Relaxed surfaces of AgZnInTe3 (Cc)

Miller indices refer to the conventional cell with roughly a = 7.7 Å, b = 13.4 Å, c = 7.7 Å, beta = 109.5°. A slab's termination, or an adsorbate's site, needn't be the most stable one. Unless it was free, the lattice is the bulk crystal's, which may come from another functional.

A (010) slab (4 Ag, 4 In, 12 Te and 4 Zn atoms), relaxed in r2SCAN+rVV10:
24
Lattice="7.7366 0 0 -2.5917 7.2925 0 0 0 25.5128" pbc="T T F"
Te 3.776 2.828 7.007
Te -1.4 6.438 7.073
In 3.567 0.245 7.839
Ag 6.15 3.838 7.873
Zn 2.741 3.556 9.29
Zn -2.508 7.241 9.293
Te 2.777 6.228 9.447
Te 0.223 2.6 9.465
Te 3.802 2.738 11.549
Te -1.251 6.356 11.508
In 6.447 3.517 11.644
Ag 1.385 7.29 11.602
Ag 2.681 3.643 13.911
In 5.151 7.164 13.869
Te 0.044 2.71 14.005
Te 2.506 6.385 13.963
Te -1.073 6.246 16.048
Te 4.073 2.582 16.066
Zn -1.212 3.595 16.219
Zn 1.446 7.202 16.223
Ag 7.446 0.192 17.64
In 2.271 3.891 17.674
Te -0.104 2.792 18.44
Te 2.48 6.474 18.506

A (13-3) slab (10 Ag, 10 In, 30 Te and 10 Zn atoms), relaxed in r2SCAN+rVV10 with the first 12 atoms held:
60
Lattice="13.397 0 0 -4.4439 12.6486 0 0 0 23.5244" pbc="T T F"
Te 10.678 0.857 11.747
Te 3.169 2.866 11.677
In 9.786 7.66 11.748
Te 7.54 9.248 11.67
Ag 5.448 1.239 11.757
Zn 11.379 3.426 11.755
In 3.872 5.613 11.791
Te 1.667 7.261 11.755
Zn 2.455 9.745 11.751
Te 0.248 11.236 11.846
Ag 8.481 11.832 11.795
Te 9.177 4.924 11.854
Te 1.577 7.075 6.69
Te 9.14 5.205 6.89
Te 10.444 0.768 7.129
Te 7.424 9.042 7.171
Te 0.106 11.413 7.158
Te 3.056 2.776 7.321
In 10.888 3.381 7.908
In 3.392 5.477 7.85
Zn 9.384 7.59 7.889
Ag 1.958 9.499 7.851
Ag 7.929 11.598 7.909
Zn 5.002 1.14 8.019
Ag 0.607 6.719 9.234
Ag 7.977 4.606 9.334
Te -1.975 8.087 9.449
Zn 6.209 8.762 9.43
In 9.018 0.246 9.492
Te 6.877 2.011 9.51
Zn 1.637 2.369 9.519
Te 5.515 6.126 9.543
In -1.297 10.874 9.484
Te -3.518 12.523 9.546
Te 3.945 10.175 9.604
Te -0.477 4.022 9.664
Te 4.031 10.239 13.849
Te -0.636 4.065 13.897
Te 6.857 1.976 14.021
Te 5.505 6.019 14.038
Te -1.956 8.237 13.977
Zn -1.217 10.835 14.04
Te -3.397 12.344 14.032
In 9.108 0.401 14.084
In 1.619 2.469 14.057
Zn 7.702 4.443 14.067
Ag 0.452 6.639 14.199
Ag 6.445 8.689 14.177
Ag 10.826 3.279 15.633
Zn 3.584 5.326 15.629
In 9.283 7.594 15.631
In 2.016 9.492 15.606
Zn 8.059 11.778 15.61
Ag 4.881 1.099 15.655
Te -0.02 11.15 16.343
Te 10.59 0.659 16.402
Te 3.004 2.95 16.407
Te 8.829 5.009 16.366
Te 1.822 6.96 16.592
Te 7.56 9.448 16.608

A (101) slab (10 Ag, 10 In, 30 Te and 10 Zn atoms), relaxed in r2SCAN+rVV10 with the first 12 atoms held:
60
Lattice="12.6433 0 0 0 13.4256 0 0 0 23.4583" pbc="T T F"
Te 4.851 1.204 11.686
Te 11.172 5.509 11.686
In 6.367 7.875 11.662
Te 4.611 10.06 11.749
Te 10.933 10.078 11.749
In 0.045 12.264 11.662
Te 11.104 1.189 11.784
Zn 0.003 3.36 11.756
Zn 6.324 3.353 11.756
Te 4.782 5.524 11.784
Ag 12.585 7.869 11.796
Ag 6.263 12.269 11.796
Te 4.761 1.263 6.849
Te 11.082 5.45 6.849
Te 10.994 1.265 7.108
Te 4.673 5.448 7.108
Te 10.786 10.025 7.195
Te 4.464 10.113 7.195
Zn 5.895 3.301 7.909
Zn 12.216 3.412 7.909
In 12.109 7.743 7.893
Ag 5.802 7.835 7.883
Ag 12.124 12.304 7.883
In 5.788 12.396 7.893
Ag 3.423 1.082 9.297
Ag 9.745 5.631 9.297
In 9.498 1.206 9.417
In 3.176 5.507 9.417
Te 8.034 7.861 9.447
Te 1.712 12.277 9.447
Zn 9.522 10.013 9.486
Zn 3.201 10.126 9.486
Te 1.528 3.233 9.58
Te 7.849 3.479 9.58
Te 1.659 7.902 9.582
Te 7.981 12.237 9.582
In 3.103 1.179 13.86
Te 7.852 3.223 13.908
Te 1.531 3.49 13.908
In 9.424 5.534 13.86
Te 1.845 7.787 13.871
Te 8.167 12.352 13.871
Te 7.89 7.91 14.028
Zn 3.159 10.05 14.015
Zn 9.481 10.089 14.015
Te 1.568 12.228 14.028
Ag 9.914 1.143 14.37
Ag 3.592 5.57 14.37
In 12.243 7.901 15.379
In 5.921 12.238 15.379
Zn 12.222 3.189 15.588
Zn 5.901 3.523 15.588
Ag 5.641 7.598 15.643
Ag 11.963 12.54 15.643
Te 4.695 1.189 16.195
Te 11.017 5.524 16.195
Te 4.525 10.066 16.233
Te 10.846 10.073 16.233
Te 11.062 1.363 16.821
Te 4.741 5.35 16.821

A (110) slab (4 Ag, 4 In, 12 Te and 4 Zn atoms), relaxed in r2SCAN+rVV10 with the first 10 atoms held:
24
Lattice="7.7393 0 0 1.2954 7.6385 0 0 0 26.9624" pbc="T T F"
Te 6.506 4.413 11.13
In 7.731 6.962 11.361
Te 2.637 6.502 12.264
Zn 2.585 1.207 12.499
Te 5.051 0.727 13.356
Ag 6.428 3.105 13.606
Te 1.34 2.717 14.22
Ag 2.558 5.137 14.71
Te 5.21 4.834 15.369
Zn 6.455 7.1 15.699
Te 4.211 5.647 7.487
Ag 2.045 7.006 8.06
Ag 3.501 0.395 8.596
Te 6.364 0.702 8.866
Zn 7.766 2.617 9.839
Te 2.571 2.434 10.119
In 3.867 5.005 10.162
Te 1.194 6.718 16.481
In 1.419 1.45 16.739
Te 4.019 0.888 17.612
In 5.179 3.492 17.822
Zn 1.767 4.955 18.344
Te 7.851 2.971 18.712
Te 3.894 5.027 19.677
